Relaxed structures from a DFT study of one Nb atom on free-standing graphene with a six-atom hole (one ring)

They can include metastable forms and reference structures, such as a clean host or a free molecule. Learned potentials proposed many of the starting structures, and made any amorphous part.

A slab (C66Nb, net moment 3 μB), relaxed in r2SCAN+rVV10:
67
Lattice="14.7285 0 0 -7.3642 12.7552 0 0 0 14" pbc="T T F"
Nb 14.064 0.006 0.04
C 3.674 0.698 0.009
C 6.125 0.697 0.015
C 8.566 0.695 0.027
C 11.018 0.699 0.039
C 12.282 1.322 0.044
C 2.512 1.427 0.013
C 4.902 1.414 0.012
C 7.344 1.407 0.022
C 9.793 1.405 0.035
C -0.04 2.692 0.04
C 2.425 2.801 0.022
C 4.89 2.827 0.019
C 7.343 2.832 0.028
C 9.796 2.82 0.04
C 12.259 2.755 0.047
C -1.225 3.465 0.046
C 1.157 3.465 0.033
C 3.661 3.526 0.023
C 6.12 3.544 0.026
C 8.569 3.54 0.037
C 11.035 3.501 0.047
C -1.243 4.901 0.046
C 1.19 4.904 0.037
C 11.028 4.934 0.049
C 3.66 4.951 0.031
C 6.118 4.963 0.034
C 8.567 4.959 0.043
C -2.472 5.632 0.048
C -0.026 5.623 0.042
C 2.425 5.64 0.035
C 4.886 5.674 0.035
C 7.342 5.676 0.041
C 9.801 5.663 0.047
C -2.477 7.056 0.043
C -0.021 7.053 0.039
C 2.437 7.066 0.037
C 4.893 7.098 0.039
C 7.338 7.106 0.044
C 9.79 7.089 0.046
C -3.704 7.777 0.042
C -1.245 7.766 0.038
C 1.203 7.77 0.036
C 3.664 7.796 0.038
C 6.122 7.829 0.043
C 8.555 7.824 0.045
C -3.701 9.202 0.033
C -1.243 9.185 0.03
C 1.206 9.189 0.032
C 3.673 9.23 0.038
C 6.14 9.267 0.043
C 8.524 9.261 0.041
C -4.938 9.927 0.032
C -2.473 9.901 0.026
C -0.02 9.897 0.027
C 2.433 9.91 0.033
C 4.897 9.978 0.041
C 7.328 10.033 0.042
C -4.85 11.3 0.021
C -2.462 11.314 0.016
C -0.019 11.322 0.022
C 2.431 11.325 0.031
C 4.922 11.412 0.04
C -3.691 12.031 0.013
C -1.239 12.032 0.016
C 1.202 12.034 0.026
C 3.655 12.031 0.036

A slab (C66Nb, net moment 2 μB), relaxed in r2SCAN+rVV10:
67
Lattice="14.7285 0 0 -7.3642 12.7552 0 0 0 14" pbc="T T F"
Nb 14.253 0.278 0.021
C 3.639 0.709 0.019
C 6.13 0.706 0.018
C 8.599 0.708 0.018
C 11.077 0.722 0.019
C 2.382 1.351 0.021
C 4.888 1.41 0.019
C 7.361 1.413 0.018
C 9.833 1.418 0.018
C 12.339 1.379 0.02
C -0.042 2.717 0.019
C 2.427 2.763 0.021
C 4.896 2.824 0.02
C 7.359 2.834 0.019
C 9.818 2.834 0.019
C 12.276 2.801 0.019
C -1.213 3.508 0.019
C 1.175 3.468 0.021
C 3.657 3.511 0.021
C 6.128 3.541 0.02
C 8.588 3.545 0.019
C 11.052 3.53 0.019
C -1.221 4.934 0.019
C 1.213 4.913 0.021
C 3.675 4.942 0.022
C 6.134 4.961 0.021
C 8.589 4.964 0.02
C 11.05 4.953 0.018
C 0.002 5.645 0.019
C 2.447 5.647 0.022
C -2.447 5.655 0.018
C 4.904 5.671 0.022
C 7.361 5.677 0.021
C 9.82 5.673 0.019
C -2.446 7.073 0.018
C 0.012 7.072 0.019
C 2.468 7.078 0.021
C 4.921 7.101 0.022
C 7.366 7.102 0.021
C 9.818 7.093 0.019
C -3.674 7.789 0.018
C -1.214 7.784 0.017
C 1.239 7.788 0.02
C 3.697 7.812 0.022
C 6.151 7.831 0.022
C 8.587 7.816 0.02
C -3.666 9.206 0.017
C -1.21 9.202 0.017
C 1.246 9.208 0.018
C 3.716 9.247 0.021
C 8.569 9.248 0.019
C 6.185 9.271 0.021
C -4.9 9.928 0.018
C -2.44 9.912 0.017
C 0.016 9.914 0.017
C 2.476 9.93 0.019
C 4.948 10.003 0.021
C 7.385 10.016 0.02
C -4.85 11.303 0.017
C -2.441 11.327 0.017
C 0.016 11.336 0.017
C 2.48 11.345 0.018
C 4.99 11.432 0.02
C -3.684 12.034 0.018
C -1.218 12.042 0.017
C 1.243 12.047 0.017
C 3.72 12.051 0.019

A slab (C66Nb, net moment 2 μB), relaxed in r2SCAN+rVV10:
67
Lattice="14.7285 0 0 -7.3642 12.7552 0 0 0 14" pbc="T T F"
C 3.674 0.72 0.001
C 6.14 0.712 0.001
C 8.602 0.704 0.001
C 11.081 0.698 0.001
C 12.352 1.314 0.001
C 2.505 1.45 0.001
C 4.915 1.426 0.001
C 7.372 1.415 0.001
C 9.838 1.405 0.001
C 0.017 2.74 0.002
C 12.309 2.746 0.001
C 2.461 2.828 0.001
C 4.918 2.84 0.001
C 7.375 2.837 0.001
C 9.835 2.822 0.001
C -1.185 3.48 0.002
C 1.201 3.507 0.002
C 3.692 3.547 0.002
C 8.604 3.542 0.002
C 11.074 3.503 0.002
C 6.148 3.55 0.002
C -1.219 4.922 0.002
C 1.217 4.938 0.002
C 11.057 4.939 0.002
C 3.685 4.964 0.002
C 6.145 4.969 0.002
C 8.597 4.964 0.002
C -2.449 5.651 0.002
C -0.005 5.65 0.002
C 2.448 5.66 0.002
C 4.911 5.679 0.002
C 7.37 5.68 0.002
C 9.825 5.674 0.002
C -2.467 7.081 0.002
C -0.009 7.076 0.002
C 2.451 7.081 0.002
C 4.909 7.097 0.002
C 7.361 7.106 0.002
C 9.804 7.106 0.002
C -3.697 7.811 0.002
C -1.238 7.791 0.002
C 1.217 7.788 0.002
C 3.677 7.796 0.002
C 6.136 7.818 0.002
C 8.57 7.84 0.002
C -3.714 9.241 0.002
C -1.243 9.212 0.002
C 1.216 9.207 0.002
C 3.68 9.22 0.002
C 6.143 9.243 0.002
C 8.531 9.285 0.002
C -2.476 9.929 0.001
C -0.014 9.918 0.001
C 2.446 9.917 0.001
C 4.901 9.945 0.001
C -4.948 9.992 0.002
C 7.312 10.036 0.002
C -2.484 11.343 0.001
C -0.008 11.339 0.001
C 2.462 11.333 0.001
C -4.994 11.403 0.001
C 4.964 11.365 0.001
C -3.737 12.044 0.001
C -1.244 12.047 0.001
C 1.227 12.042 0.001
C 3.704 12.026 0.001
Nb 6.888 12.447 0.001
